Relaxed structures from a DFT study of the aqueous cleavage of the As-O bond of As(OH)2-OAs(OH)2 (a cluster model of the native oxide of a III-V compound of As) by HF with H3O⁺; 3 further explicit waters, its parts already together

They can include metastable forms and fragments. Learned potentials proposed many of the starting structures.

The reactants' complex (2 As, 1 F, 14 H and 9 O atoms, charge +1, singlet), relaxed in B3LYP-D4 in a continuum of water:
26
pbc="F F F"
O 1.763 0.419 -1.124
As 1.702 -1.395 -0.91
O 3.416 -1.452 -0.265
O 0.838 -1.423 0.692
As 1.183 -0.494 2.25
O 2.921 -0.906 2.421
O 1.502 1.142 1.491
F -2.626 0.232 1.779
O -0.553 1.437 -1.588
O -2.155 -0.544 -2.192
O -1.85 -1.526 0.377
O -1.036 2.152 0.833
H 1.875 0.841 -0.232
H 3.779 -2.347 -0.385
H 3.319 -1.048 1.53
H 0.64 1.608 1.366
H -3.055 -0.29 -2.458
H 0.376 1.014 -1.487
H -0.81 1.758 -0.648
H -2.292 -0.562 1.158
H -1.192 0.697 -1.851
H -1.82 -1.105 -2.911
H -0.861 -1.541 0.478
H -2.009 -1.25 -0.557
H -1.368 3.05 0.988
H -1.685 1.533 1.246

The products' complex (2 As, 1 F, 14 H and 9 O atoms, charge +1, singlet), relaxed in B3LYP-D4 in a continuum of water:
26
pbc="F F F"
O 0 1.035 -1.887
As -1.679 0.41 -2.301
O -1.921 -0.749 -0.957
O -2.609 1.743 -1.455
As -0.841 1.761 2
O -2.111 2.553 1.075
O -1.231 0.087 1.491
F 0.507 1.979 0.704
O 0.725 -1.728 1.89
O 1.754 -0.837 -1.525
O 2.532 0.075 0.794
O 0.143 -2.592 -0.691
H 0.049 1.436 -0.991
H -1.707 -0.362 -0.061
H -2.273 2.187 0.159
H -0.537 -0.572 1.776
H 1.52 -1.189 1.68
H 0.911 -2.183 2.726
H -2.702 2.514 -2.042
H 1.097 -0.096 -1.773
H 2.187 -0.508 -0.671
H 1.135 -1.63 -1.225
H 1.984 0.884 0.859
H 3.442 0.341 1
H -0.68 -2.07 -0.851
H 0.303 -2.492 0.275
